Relaxed structures from a DFT study of interstitial Se inside the layer in free-standing monolayer 2H-WSe2

They can include metastable forms and reference structures, such as a clean host or a free molecule. Learned potentials proposed many of the starting structures, and made any amorphous part.

A slab (Se163W81, charge +2), relaxed in r2SCAN+rVV10:
244
Lattice="29.6926 0 0 -14.8463 25.7145 0 0 0 19" pbc="T T F"
Se -12.816 24.544 7.451
Se -1.664 4.999 7.736
Se 9.685 24.656 7.736
Se 6.617 1.908 7.822
Se 9.912 1.911 7.833
Se 13.203 1.911 7.831
Se 16.492 1.91 7.832
Se 19.784 1.908 7.831
Se 23.1 1.899 7.838
Se 0.006 2.134 7.821
Se 4.961 4.767 7.842
Se 8.259 4.768 7.834
Se 11.556 4.767 7.83
Se 14.849 4.766 7.831
Se 18.144 4.765 7.831
Se 21.445 4.761 7.837
Se 24.752 4.76 7.837
Se 1.663 4.89 7.807
Se 6.614 7.628 7.829
Se 9.908 7.621 7.831
Se 13.203 7.619 7.83
Se 16.497 7.618 7.831
Se 19.792 7.618 7.831
Se 23.086 7.627 7.83
Se -3.326 7.7 7.832
Se 0.016 7.723 7.83
Se 3.326 7.667 7.831
Se -4.961 10.511 7.827
Se -1.653 10.525 7.828
Se 1.662 10.524 7.826
Se 4.963 10.496 7.83
Se 8.259 10.477 7.831
Se 11.554 10.472 7.83
Se 14.849 10.471 7.83
Se 18.144 10.472 7.831
Se 21.438 10.477 7.832
Se -6.602 13.338 7.829
Se 3.303 13.347 7.829
Se 6.602 13.331 7.829
Se 9.902 13.324 7.831
Se 13.2 13.324 7.831
Se 16.496 13.324 7.83
Se 19.793 13.325 7.831
Se -3.302 13.352 7.829
Se 0.001 13.355 7.829
Se -8.238 16.173 7.828
Se -4.943 16.188 7.829
Se -1.649 16.196 7.829
Se 1.645 16.193 7.829
Se 4.939 16.18 7.829
Se 8.238 16.168 7.83
Se 11.547 16.172 7.829
Se 14.847 16.178 7.833
Se 18.147 16.175 7.833
Se -9.861 19.006 7.829
Se -6.574 19.028 7.83
Se -3.289 19.042 7.828
Se -0.005 19.045 7.829
Se 3.28 19.036 7.829
Se 6.563 19.013 7.826
Se 9.869 19 7.831
Se 13.198 19.034 7.841
Se 16.502 19.03 7.821
Se -11.455 21.82 7.842
Se 8.165 21.838 7.83
Se 11.442 21.83 7.806
Se -8.184 21.868 7.818
Se -4.919 21.894 7.83
Se -1.644 21.901 7.829
Se 1.632 21.898 7.829
Se 4.904 21.883 7.828
Se 13 24.643 7.82
Se -9.777 24.726 7.843
Se 6.514 24.745 7.832
Se -6.544 24.752 7.83
Se -3.279 24.762 7.828
Se -0.006 24.763 7.829
Se 3.263 24.756 7.827
Se 26.501 1.843 7.913
Se 3.272 1.898 7.885
Se 14.839 21.933 7.883
W 6.675 0.013 9.499
W 9.93 0.002 9.498
W 13.202 0.005 9.498
W 16.48 0.003 9.498
W 19.742 0 9.498
W 28.389 0.753 9.499
W 4.975 2.846 9.5
W 21.443 2.849 9.497
W 24.759 2.848 9.496
W 8.256 2.859 9.498
W 11.557 2.865 9.498
W 14.848 2.863 9.498
W 18.142 2.862 9.498
W 1.683 3.046 9.499
W -1.608 3.29 9.498
W 6.611 5.727 9.498
W 9.909 5.718 9.498
W 13.202 5.717 9.498
W 16.497 5.716 9.498
W 19.792 5.716 9.498
W 23.101 5.72 9.497
W -3.309 5.795 9.497
W -0.003 5.825 9.498
W 3.312 5.762 9.499
W -4.976 8.617 9.497
W -1.656 8.636 9.497
W 1.676 8.636 9.498
W 4.975 8.596 9.498
W 8.259 8.574 9.498
W 11.555 8.571 9.498
W 14.85 8.569 9.498
W 18.145 8.569 9.498
W 21.439 8.572 9.498
W 6.61 11.434 9.498
W 9.907 11.423 9.498
W 13.201 11.422 9.498
W 16.496 11.423 9.498
W 19.791 11.424 9.498
W 23.084 11.441 9.498
W -3.307 11.457 9.498
W 0.004 11.46 9.498
W 3.312 11.452 9.498
W -4.951 14.29 9.498
W -1.651 14.298 9.498
W 1.651 14.296 9.498
W 4.952 14.284 9.498
W 8.249 14.273 9.498
W 11.551 14.275 9.498
W 14.849 14.274 9.498
W 18.144 14.274 9.498
W 21.443 14.278 9.498
W -9.883 17.114 9.498
W -6.591 17.128 9.498
W -3.296 17.143 9.498
W -0.002 17.144 9.498
W 3.291 17.136 9.498
W 6.585 17.121 9.498
W 9.89 17.108 9.498
W 13.193 17.126 9.497
W 16.498 17.136 9.497
W 8.205 19.945 9.497
W 18.173 19.927 9.498
W -8.216 19.977 9.498
W -4.931 19.99 9.498
W -1.648 19.998 9.498
W 1.638 19.995 9.498
W 4.923 19.981 9.498
W 11.512 19.965 9.497
W 14.869 19.984 9.498
W 13.049 22.734 9.498
W -9.808 22.805 9.499
W -6.563 22.841 9.498
W 6.539 22.83 9.497
W 9.8 22.804 9.497
W -13.043 22.869 9.499
W -3.283 22.858 9.498
W -0.005 22.857 9.498
W 3.271 22.85 9.498
Se -13.965 25.205 9.5
W 11.193 25.462 9.497
W -11.48 25.576 9.5
W 8.173 25.682 9.497
Se 26.499 1.843 11.082
Se 3.272 1.898 11.115
Se 14.838 21.932 11.113
Se 6.618 1.909 11.176
Se 9.912 1.911 11.162
Se 13.203 1.911 11.165
Se 16.492 1.91 11.164
Se 19.784 1.908 11.165
Se 23.1 1.899 11.156
Se 0.004 2.135 11.178
Se 4.962 4.768 11.156
Se 8.26 4.768 11.162
Se 11.556 4.767 11.166
Se 14.849 4.766 11.165
Se 18.144 4.765 11.165
Se 21.445 4.762 11.157
Se 24.752 4.76 11.155
Se 1.662 4.891 11.19
Se 6.614 7.628 11.167
Se 9.908 7.621 11.164
Se 13.203 7.619 11.165
Se 16.497 7.618 11.165
Se 19.792 7.618 11.165
Se 23.086 7.627 11.164
Se -3.326 7.7 11.162
Se 0.016 7.724 11.164
Se 3.326 7.668 11.164
Se -4.961 10.511 11.168
Se -1.653 10.525 11.168
Se 1.662 10.524 11.169
Se 4.963 10.496 11.166
Se 8.259 10.477 11.164
Se 11.554 10.472 11.166
Se 14.849 10.471 11.165
Se 18.144 10.472 11.165
Se 21.438 10.477 11.164
Se -6.602 13.338 11.167
Se 3.303 13.347 11.167
Se 6.602 13.331 11.167
Se 9.902 13.324 11.164
Se 13.2 13.324 11.164
Se 16.496 13.324 11.166
Se 19.793 13.325 11.165
Se -3.302 13.352 11.167
Se 0.001 13.355 11.166
Se -8.238 16.173 11.168
Se -4.943 16.188 11.166
Se -1.649 16.196 11.166
Se 1.645 16.193 11.167
Se 4.939 16.18 11.167
Se 8.238 16.168 11.166
Se 11.547 16.173 11.167
Se 14.847 16.178 11.162
Se 18.147 16.175 11.162
Se -9.861 19.005 11.166
Se -6.574 19.028 11.165
Se -3.289 19.042 11.167
Se -0.005 19.045 11.166
Se 3.28 19.036 11.166
Se 6.563 19.013 11.169
Se 9.868 19.001 11.164
Se 13.198 19.034 11.154
Se 16.502 19.029 11.174
Se -11.455 21.818 11.155
Se 8.165 21.839 11.164
Se 11.441 21.83 11.189
Se -8.183 21.867 11.178
Se -4.919 21.894 11.166
Se -1.644 21.901 11.166
Se 1.632 21.898 11.167
Se 4.905 21.883 11.168
Se 12.998 24.643 11.177
Se -9.777 24.725 11.156
Se 6.514 24.745 11.162
Se -6.543 24.752 11.167
Se -3.279 24.762 11.168
Se -0.006 24.763 11.167
Se 3.263 24.756 11.168
Se -1.665 4.999 11.258
Se 9.684 24.656 11.258
Se -12.816 24.542 11.549

A slab (Se73W36, charge +1, net moment 1 μB), relaxed in rev-vdW-DF2:
109
Lattice="19.8263 0 0 -9.9132 17.1701 0 0 0 19" pbc="T T F"
Se -7.877 15.994 7.416
Se -1.663 4.997 7.719
Se 4.753 16.112 7.719
Se 6.619 1.914 7.809
Se 9.919 1.913 7.817
Se 13.235 1.898 7.823
Se 0.007 2.134 7.804
Se 4.962 4.766 7.825
Se 8.269 4.769 7.818
Se 11.575 4.764 7.822
Se 14.887 4.759 7.823
Se 1.664 4.879 7.787
Se 6.621 7.625 7.813
Se 9.917 7.625 7.818
Se 13.216 7.624 7.817
Se -3.321 7.688 7.812
Se 0.015 7.709 7.811
Se 3.32 7.653 7.813
Se -4.94 10.483 7.808
Se -1.648 10.506 7.81
Se 1.643 10.498 7.804
Se 4.946 10.468 7.813
Se 8.266 10.491 7.825
Se 11.565 10.481 7.809
Se -6.528 13.28 7.822
Se -3.264 13.331 7.799
Se -0.01 13.344 7.81
Se 3.245 13.303 7.811
Se 6.52 13.29 7.788
Se 8.067 16.096 7.805
Se -4.852 16.184 7.822
Se -1.635 16.207 7.807
Se 1.595 16.202 7.812
Se 16.633 1.843 7.904
Se 3.28 1.884 7.862
Se 9.922 13.388 7.863
W 6.666 0.012 9.5
W 9.896 0 9.5
W 18.528 0.749 9.498
W 4.974 2.849 9.5
W 14.895 2.847 9.5
W 8.267 2.862 9.5
W 11.578 2.852 9.5
W 1.686 3.034 9.499
W -1.606 3.286 9.499
W 6.618 5.724 9.5
W 9.921 5.719 9.5
W 13.232 5.717 9.5
W -3.307 5.795 9.5
W -0.001 5.822 9.5
W 3.31 5.758 9.5
W -4.965 8.6 9.5
W -1.654 8.621 9.5
W 1.669 8.619 9.5
W 4.97 8.577 9.5
W 8.265 8.577 9.5
W 11.568 8.58 9.5
W -3.293 11.445 9.501
W -0.001 11.447 9.501
W 3.284 11.415 9.501
W 6.582 11.425 9.5
W 9.933 11.438 9.5
W 13.236 11.391 9.5
W 8.128 14.193 9.5
W -8.111 14.321 9.5
W -4.883 14.266 9.501
W -1.645 14.299 9.501
W 1.62 14.292 9.501
W 4.871 14.26 9.5
Se -9.039 16.664 9.498
W 6.263 16.918 9.5
W -6.545 17.034 9.5
W 3.24 17.137 9.5
Se 16.634 1.843 11.095
Se 3.28 1.884 11.137
Se 9.921 13.389 11.137
Se 6.619 1.914 11.192
Se 9.919 1.913 11.183
Se 13.236 1.899 11.177
Se 0.007 2.133 11.193
Se 4.961 4.766 11.175
Se 8.269 4.769 11.183
Se 11.575 4.764 11.179
Se 14.887 4.758 11.177
Se 1.663 4.878 11.212
Se 6.621 7.625 11.187
Se 9.918 7.625 11.183
Se 13.216 7.623 11.183
Se -3.321 7.687 11.189
Se 0.015 7.708 11.19
Se 3.32 7.653 11.187
Se -4.941 10.483 11.194
Se -1.648 10.506 11.192
Se 1.643 10.498 11.197
Se 4.946 10.468 11.188
Se 8.267 10.491 11.175
Se 11.565 10.482 11.192
Se -6.529 13.281 11.179
Se -3.264 13.331 11.202
Se -0.01 13.344 11.192
Se 3.245 13.303 11.19
Se 6.52 13.291 11.212
Se 8.068 16.097 11.193
Se -4.853 16.184 11.179
Se -1.635 16.208 11.193
Se 1.595 16.203 11.189
Se -1.663 4.996 11.28
Se 4.754 16.113 11.281
Se -7.876 15.994 11.584

A slab (Se163W81, charge +1, net moment 1 μB), relaxed in r2SCAN+rVV10:
244
Lattice="29.6926 0 0 -14.8463 25.7145 0 0 0 19" pbc="T T F"
Se -12.805 24.536 7.435
Se -1.663 5.006 7.745
Se 9.68 24.652 7.745
Se 6.613 1.908 7.827
Se 9.911 1.91 7.835
Se 13.202 1.91 7.833
Se 16.493 1.909 7.834
Se 19.786 1.906 7.833
Se 23.103 1.895 7.842
Se 0.004 2.14 7.824
Se 4.954 4.767 7.842
Se 8.256 4.766 7.836
Se 11.554 4.766 7.832
Se 14.85 4.765 7.833
Se 18.146 4.764 7.833
Se 21.449 4.759 7.84
Se 24.757 4.759 7.842
Se 1.662 4.892 7.808
Se 6.611 7.627 7.832
Se 9.906 7.62 7.833
Se 13.202 7.619 7.833
Se 16.498 7.618 7.833
Se 19.794 7.617 7.833
Se 23.089 7.626 7.833
Se -3.323 7.706 7.834
Se 0.017 7.729 7.831
Se 3.323 7.671 7.833
Se -4.96 10.512 7.829
Se -1.652 10.529 7.829
Se 1.662 10.528 7.828
Se 4.962 10.497 7.831
Se 8.257 10.477 7.833
Se 11.553 10.473 7.832
Se 14.849 10.472 7.833
Se 18.144 10.472 7.833
Se 21.44 10.477 7.834
Se -6.601 13.339 7.831
Se 3.302 13.349 7.83
Se 6.601 13.332 7.831
Se 9.902 13.325 7.833
Se 13.2 13.325 7.833
Se 16.496 13.325 7.832
Se 19.794 13.326 7.833
Se -3.301 13.354 7.83
Se 0.001 13.358 7.83
Se -8.236 16.173 7.83
Se -4.941 16.188 7.83
Se -1.649 16.197 7.83
Se 1.644 16.194 7.83
Se 4.937 16.18 7.83
Se 8.236 16.169 7.831
Se 11.547 16.176 7.832
Se 14.847 16.181 7.836
Se 18.148 16.176 7.835
Se -9.858 19.004 7.83
Se -6.571 19.026 7.831
Se -3.288 19.041 7.83
Se -0.005 19.044 7.83
Se 3.278 19.035 7.83
Se 6.56 19.011 7.828
Se 9.865 19.001 7.832
Se 13.195 19.041 7.842
Se 16.501 19.033 7.827
Se -11.449 21.817 7.843
Se 8.161 21.835 7.831
Se 11.441 21.829 7.808
Se -8.179 21.865 7.82
Se -4.917 21.892 7.831
Se -1.644 21.9 7.83
Se 1.631 21.896 7.83
Se 4.901 21.881 7.829
Se 12.995 24.641 7.824
Se -9.773 24.721 7.843
Se -6.541 24.75 7.83
Se 6.511 24.74 7.834
Se -3.278 24.761 7.83
Se -0.006 24.762 7.831
Se 3.262 24.754 7.829
Se 26.501 1.842 7.916
Se 3.273 1.882 7.884
Se 14.853 21.939 7.884
W 6.68 0.006 9.499
W 9.931 0 9.499
W 13.203 0.004 9.499
W 16.48 0.001 9.499
W 28.397 0.748 9.499
W 4.969 2.848 9.5
W 21.446 2.846 9.499
W 24.765 2.845 9.499
W 8.256 2.858 9.499
W 11.556 2.863 9.499
W 14.848 2.862 9.499
W 18.143 2.861 9.499
W 1.681 3.046 9.5
W -1.606 3.283 9.5
W 6.607 5.724 9.499
W 9.907 5.717 9.499
W 13.202 5.717 9.499
W 16.498 5.715 9.499
W 19.795 5.715 9.499
W 23.104 5.719 9.499
W -3.307 5.805 9.499
W -0.003 5.837 9.499
W 3.31 5.769 9.499
W -4.973 8.619 9.499
W -1.654 8.643 9.499
W 1.676 8.64 9.499
W 4.972 8.598 9.499
W 8.258 8.573 9.499
W 11.554 8.571 9.499
W 14.85 8.569 9.499
W 18.146 8.569 9.499
W 21.441 8.572 9.499
W -6.607 11.442 9.499
W 6.609 11.435 9.499
W 9.905 11.424 9.499
W 13.201 11.423 9.499
W 16.497 11.423 9.499
W 19.792 11.425 9.499
W -3.306 11.46 9.499
W 0.004 11.465 9.499
W 3.311 11.455 9.499
W -4.95 14.291 9.499
W -1.65 14.3 9.499
W 1.651 14.298 9.499
W 4.951 14.285 9.499
W 8.248 14.273 9.499
W 11.551 14.276 9.499
W 14.848 14.276 9.499
W 18.145 14.275 9.499
W 21.445 14.278 9.499
W -9.881 17.114 9.499
W -6.588 17.128 9.499
W -3.295 17.142 9.499
W -0.002 17.144 9.499
W 3.29 17.136 9.499
W 6.582 17.119 9.499
W 9.886 17.109 9.499
W 13.193 17.131 9.499
W 16.499 17.135 9.499
W 8.201 19.943 9.499
W 18.181 19.927 9.499
W -8.212 19.973 9.499
W -4.928 19.988 9.499
W -1.647 19.997 9.499
W 1.637 19.994 9.499
W 4.92 19.979 9.499
W 11.505 19.964 9.499
W 14.864 19.988 9.499
W 13.049 22.735 9.499
W -9.801 22.801 9.5
W -6.557 22.84 9.499
W 3.269 22.848 9.499
W 6.534 22.825 9.499
W 9.79 22.798 9.499
W -13.034 22.87 9.5
W -3.281 22.856 9.499
W -0.006 22.856 9.499
Se -13.958 25.201 9.499
W 11.2 25.464 9.5
W -11.477 25.567 9.5
W 4.895 25.712 9.499
W 8.166 25.676 9.499
Se 26.501 1.842 11.083
Se 3.273 1.882 11.115
Se 14.853 21.939 11.115
Se 6.614 1.908 11.172
Se 9.911 1.91 11.164
Se 13.202 1.91 11.166
Se 16.493 1.909 11.165
Se 19.786 1.906 11.165
Se 23.103 1.895 11.157
Se 0.004 2.14 11.175
Se 4.954 4.767 11.156
Se 8.256 4.766 11.163
Se 11.554 4.766 11.166
Se 14.85 4.765 11.166
Se 18.146 4.764 11.166
Se 21.449 4.759 11.159
Se 24.757 4.759 11.157
Se 1.662 4.892 11.191
Se 6.611 7.627 11.167
Se 9.906 7.62 11.165
Se 13.202 7.619 11.166
Se 16.498 7.618 11.166
Se 19.794 7.617 11.166
Se 23.089 7.626 11.165
Se -3.323 7.706 11.165
Se 0.017 7.729 11.167
Se 3.323 7.671 11.166
Se -4.96 10.512 11.17
Se -1.652 10.53 11.17
Se 1.662 10.528 11.171
Se 4.962 10.497 11.167
Se 8.257 10.477 11.165
Se 11.553 10.473 11.166
Se 14.849 10.472 11.166
Se 18.144 10.472 11.166
Se 21.44 10.477 11.165
Se -6.601 13.339 11.168
Se 3.302 13.349 11.168
Se 6.601 13.332 11.168
Se 9.902 13.325 11.165
Se 13.2 13.325 11.165
Se 16.496 13.325 11.166
Se 19.794 13.326 11.166
Se -3.301 13.354 11.168
Se 0.001 13.358 11.168
Se -8.236 16.173 11.169
Se -4.941 16.188 11.168
Se -1.649 16.197 11.168
Se 1.644 16.194 11.168
Se 4.937 16.18 11.168
Se 8.236 16.169 11.167
Se 11.547 16.176 11.167
Se 14.847 16.181 11.163
Se 18.148 16.176 11.164
Se -9.858 19.004 11.169
Se -6.571 19.026 11.167
Se -3.288 19.041 11.169
Se -0.005 19.044 11.168
Se 3.278 19.035 11.168
Se 6.56 19.011 11.171
Se 9.865 19.001 11.166
Se 13.195 19.041 11.156
Se 16.501 19.033 11.172
Se -11.449 21.817 11.156
Se 8.161 21.835 11.167
Se 11.441 21.829 11.191
Se -8.179 21.865 11.179
Se -4.916 21.892 11.167
Se -1.644 21.9 11.168
Se 1.631 21.896 11.168
Se 4.901 21.88 11.17
Se 12.995 24.641 11.175
Se -9.772 24.721 11.156
Se -6.541 24.75 11.169
Se 6.511 24.74 11.165
Se -3.278 24.761 11.169
Se -0.006 24.762 11.168
Se 3.262 24.754 11.17
Se -1.663 5.006 11.254
Se 9.68 24.652 11.254
Se -12.805 24.536 11.565

A slab (Se73W36), relaxed in rev-vdW-DF2:
109
Lattice="19.8263 0 0 -9.9132 17.1701 0 0 0 19" pbc="T T F"
Se -7.886 16 7.393
Se -1.66 5.001 7.723
Se 4.752 16.108 7.723
Se 6.619 1.915 7.814
Se 9.923 1.91 7.818
Se 13.242 1.893 7.825
Se 0.013 2.137 7.811
Se 4.96 4.767 7.825
Se 8.271 4.768 7.819
Se 11.58 4.761 7.824
Se 14.895 4.756 7.825
Se 1.669 4.876 7.788
Se 6.621 7.624 7.816
Se 9.92 7.624 7.819
Se 13.221 7.621 7.818
Se -3.318 7.691 7.811
Se 0.017 7.709 7.813
Se 3.319 7.655 7.813
Se -4.941 10.485 7.806
Se -1.649 10.509 7.81
Se 1.641 10.499 7.804
Se 4.943 10.468 7.813
Se 8.264 10.491 7.825
Se 11.564 10.48 7.814
Se -6.534 13.284 7.823
Se -3.268 13.334 7.801
Se -0.012 13.344 7.81
Se 3.246 13.301 7.813
Se 6.525 13.287 7.788
Se 8.068 16.09 7.811
Se -4.859 16.187 7.823
Se -1.637 16.207 7.806
Se 1.593 16.198 7.811
Se 16.64 1.839 7.906
Se 3.29 1.876 7.857
Se 9.934 13.383 7.858
W 6.668 0.008 9.5
W 18.535 0.746 9.5
W 11.583 2.848 9.5
W 14.906 2.841 9.5
W 4.973 2.854 9.5
W 8.273 2.861 9.5
W 1.694 3.031 9.5
W -1.604 3.282 9.5
W 6.618 5.722 9.5
W 9.924 5.717 9.5
W 13.238 5.715 9.5
W -3.3 5.803 9.5
W 0.004 5.823 9.5
W 3.309 5.763 9.5
W -4.962 8.603 9.5
W -1.652 8.624 9.5
W 1.67 8.622 9.5
W 4.968 8.578 9.5
W 8.267 8.578 9.5
W 11.572 8.575 9.5
W -3.294 11.445 9.5
W -0.003 11.448 9.5
W 3.281 11.413 9.5
W 6.577 11.423 9.5
W 9.928 11.437 9.5
W 13.24 11.392 9.5
W 8.135 14.188 9.5
W -8.12 14.321 9.5
W -4.888 14.269 9.5
W -1.646 14.301 9.5
W 1.618 14.289 9.5
W 4.872 14.255 9.5
Se -9.035 16.662 9.499
W 6.269 16.918 9.5
W -6.55 17.042 9.5
W 3.238 17.127 9.5
W -0.018 17.166 9.5
Se 16.64 1.839 11.095
Se 3.29 1.875 11.143
Se 9.934 13.384 11.143
Se 6.619 1.916 11.186
Se 9.923 1.91 11.183
Se 13.242 1.893 11.176
Se 0.014 2.137 11.189
Se 4.96 4.767 11.176
Se 8.27 4.768 11.181
Se 11.58 4.761 11.177
Se 14.895 4.756 11.176
Se 1.669 4.875 11.213
Se 6.621 7.624 11.185
Se 9.92 7.624 11.181
Se 13.221 7.622 11.183
Se -3.318 7.691 11.189
Se 0.017 7.709 11.188
Se 3.319 7.655 11.187
Se -4.941 10.485 11.195
Se -1.649 10.509 11.191
Se 1.641 10.499 11.197
Se 4.943 10.468 11.187
Se 8.264 10.491 11.176
Se 11.564 10.48 11.187
Se -6.535 13.284 11.177
Se -3.269 13.334 11.2
Se -0.012 13.344 11.191
Se 3.246 13.301 11.188
Se 6.525 13.287 11.213
Se 8.069 16.09 11.189
Se -4.859 16.187 11.177
Se -1.638 16.207 11.195
Se 1.593 16.198 11.189
Se -1.66 5.001 11.278
Se 4.752 16.108 11.278
Se -7.887 16 11.607

A slab (Se163W81), relaxed in r2SCAN+rVV10:
244
Lattice="29.6926 0 0 -14.8463 25.7145 0 0 0 19" pbc="T T F"
Se -12.788 24.526 7.427
Se 6.609 1.908 7.832
Se 9.911 1.908 7.836
Se 13.203 1.909 7.834
Se 16.494 1.908 7.835
Se 19.79 1.904 7.835
Se 23.108 1.89 7.844
Se 0.009 2.144 7.83
Se 4.947 4.768 7.843
Se 8.253 4.765 7.838
Se 11.553 4.765 7.835
Se 14.85 4.764 7.835
Se 18.149 4.762 7.835
Se 21.454 4.757 7.842
Se 24.764 4.757 7.844
Se 1.664 4.903 7.8
Se -1.66 5.01 7.75
Se 6.608 7.627 7.834
Se 9.904 7.62 7.835
Se 13.201 7.619 7.835
Se 16.499 7.617 7.835
Se 19.796 7.616 7.835
Se 23.092 7.625 7.835
Se -3.32 7.71 7.834
Se 0.017 7.735 7.833
Se 3.322 7.678 7.833
Se -4.959 10.513 7.831
Se -1.652 10.534 7.829
Se 1.661 10.533 7.829
Se 4.961 10.501 7.832
Se 8.256 10.477 7.835
Se 11.552 10.473 7.834
Se 14.849 10.472 7.835
Se 18.145 10.472 7.835
Se 21.441 10.476 7.835
Se -6.6 13.338 7.832
Se 6.6 13.333 7.832
Se 9.901 13.326 7.835
Se 13.199 13.327 7.835
Se 16.496 13.327 7.835
Se 19.794 13.326 7.834
Se -3.3 13.355 7.831
Se 0 13.361 7.831
Se 3.301 13.351 7.831
Se -8.234 16.172 7.831
Se -4.94 16.187 7.831
Se -1.648 16.197 7.831
Se 1.643 16.195 7.831
Se 4.934 16.18 7.831
Se 8.233 16.168 7.832
Se 11.545 16.178 7.834
Se 14.846 16.185 7.838
Se 18.149 16.177 7.836
Se -9.855 19.002 7.83
Se -6.568 19.024 7.832
Se -3.286 19.04 7.831
Se -0.005 19.044 7.831
Se 3.276 19.034 7.831
Se 6.555 19.01 7.829
Se 9.858 18.999 7.833
Se 13.19 19.046 7.843
Se 16.499 19.036 7.832
Se -11.44 21.813 7.842
Se 8.157 21.833 7.833
Se 11.433 21.822 7.8
Se -8.173 21.861 7.821
Se -4.913 21.89 7.832
Se -1.642 21.899 7.831
Se 1.63 21.895 7.831
Se 4.898 21.878 7.829
Se 9.678 24.647 7.75
Se 12.994 24.635 7.83
Se -9.764 24.716 7.842
Se -6.537 24.748 7.83
Se 6.51 24.735 7.834
Se -3.276 24.76 7.831
Se -0.005 24.761 7.832
Se 3.262 24.753 7.831
Se 26.507 1.839 7.919
Se 3.273 1.867 7.89
Se 14.865 21.946 7.89
W 6.685 0 9.5
W 9.933 -0.002 9.5
W 13.205 0.002 9.5
W 16.48 0 9.5
W 28.409 0.741 9.5
W 21.45 2.844 9.5
W 24.773 2.84 9.5
W 4.964 2.852 9.5
W 8.257 2.857 9.5
W 11.556 2.862 9.5
W 14.849 2.861 9.5
W 18.145 2.859 9.5
W 1.681 3.069 9.5
W -1.604 3.277 9.5
W 6.602 5.723 9.5
W 9.905 5.717 9.5
W 13.202 5.716 9.5
W 16.5 5.714 9.5
W 19.798 5.713 9.5
W 23.108 5.717 9.5
W -3.303 5.813 9.5
W 0.001 5.845 9.5
W 3.305 5.78 9.5
W -4.97 8.621 9.5
W 1.675 8.648 9.5
W 4.97 8.604 9.5
W 8.257 8.574 9.5
W 11.553 8.571 9.5
W 14.85 8.569 9.5
W 18.147 8.568 9.5
W 21.443 8.571 9.5
W -1.653 8.65 9.5
W -6.606 11.443 9.5
W 6.608 11.437 9.5
W 9.904 11.425 9.5
W 13.2 11.424 9.5
W 16.497 11.424 9.5
W 19.793 11.424 9.5
W -3.306 11.462 9.5
W 0.004 11.47 9.5
W 3.311 11.459 9.5
W -8.246 14.278 9.5
W -4.949 14.292 9.5
W -1.65 14.302 9.5
W 1.65 14.3 9.5
W 4.948 14.286 9.5
W 8.246 14.274 9.5
W 11.549 14.277 9.5
W 14.848 14.278 9.5
W 18.146 14.276 9.5
W -9.878 17.113 9.5
W -6.585 17.126 9.5
W -3.294 17.142 9.5
W -0.003 17.145 9.5
W 3.287 17.136 9.5
W 6.578 17.118 9.5
W 9.881 17.108 9.5
W 13.191 17.135 9.5
W 16.501 17.135 9.5
W -11.504 19.925 9.5
W 8.195 19.94 9.5
W -8.207 19.969 9.5
W -4.925 19.987 9.5
W -1.646 19.996 9.5
W 1.635 19.993 9.5
W 4.915 19.977 9.5
W 11.494 19.963 9.5
W 14.858 19.99 9.5
W 13.029 22.724 9.5
W -9.792 22.796 9.5
W -6.551 22.838 9.5
W 3.267 22.846 9.5
W 6.529 22.821 9.5
W 9.785 22.791 9.5
W -13.019 22.867 9.5
W -3.278 22.854 9.5
W -0.005 22.855 9.5
Se -13.949 25.197 9.499
W 11.207 25.465 9.5
W -11.466 25.556 9.5
W 4.896 25.709 9.5
W 8.161 25.668 9.5
Se 26.507 1.839 11.082
Se 3.273 1.867 11.11
Se 14.865 21.946 11.11
Se 6.609 1.908 11.169
Se 9.911 1.908 11.165
Se 13.203 1.909 11.166
Se 16.494 1.908 11.165
Se 19.789 1.904 11.165
Se 23.108 1.89 11.156
Se 0.009 2.144 11.17
Se 4.947 4.768 11.157
Se 8.253 4.765 11.163
Se 11.553 4.765 11.166
Se 14.85 4.764 11.166
Se 18.149 4.762 11.166
Se 21.454 4.757 11.159
Se 24.764 4.757 11.156
Se 1.664 4.903 11.201
Se 6.608 7.627 11.166
Se 9.904 7.62 11.166
Se 13.201 7.619 11.166
Se 16.499 7.617 11.166
Se 19.796 7.616 11.166
Se 23.092 7.625 11.165
Se -3.32 7.71 11.167
Se 0.017 7.735 11.167
Se 3.322 7.678 11.167
Se -4.959 10.513 11.17
Se -1.652 10.534 11.171
Se 1.661 10.533 11.172
Se 4.961 10.501 11.168
Se 8.256 10.477 11.166
Se 11.552 10.473 11.166
Se 14.849 10.472 11.166
Se 18.145 10.472 11.166
Se 21.441 10.476 11.165
Se -6.6 13.338 11.169
Se 6.6 13.333 11.169
Se 9.901 13.326 11.166
Se 13.199 13.327 11.166
Se 16.496 13.327 11.166
Se 19.794 13.326 11.166
Se -3.3 13.355 11.17
Se 0 13.361 11.17
Se 3.301 13.351 11.17
Se -8.234 16.172 11.17
Se -4.94 16.187 11.169
Se -1.648 16.197 11.17
Se 1.643 16.195 11.17
Se 4.934 16.18 11.17
Se 8.233 16.168 11.168
Se 11.545 16.178 11.166
Se 14.846 16.185 11.163
Se 18.149 16.177 11.165
Se -9.855 19.002 11.171
Se -6.568 19.024 11.169
Se -3.286 19.04 11.17
Se -0.005 19.044 11.17
Se 3.276 19.034 11.17
Se 6.555 19.01 11.172
Se 9.858 18.999 11.167
Se 13.19 19.046 11.157
Se 16.498 19.037 11.169
Se -11.441 21.813 11.158
Se 8.157 21.833 11.167
Se 11.433 21.822 11.201
Se -8.173 21.861 11.18
Se -4.913 21.89 11.168
Se -1.642 21.899 11.169
Se 1.63 21.895 11.169
Se 4.898 21.878 11.171
Se 12.995 24.634 11.17
Se -9.765 24.716 11.158
Se -6.537 24.748 11.171
Se 6.51 24.735 11.167
Se -3.276 24.76 11.17
Se -0.005 24.761 11.169
Se 3.262 24.753 11.17
Se -1.66 5.01 11.251
Se 9.678 24.647 11.251
Se -12.788 24.526 11.573
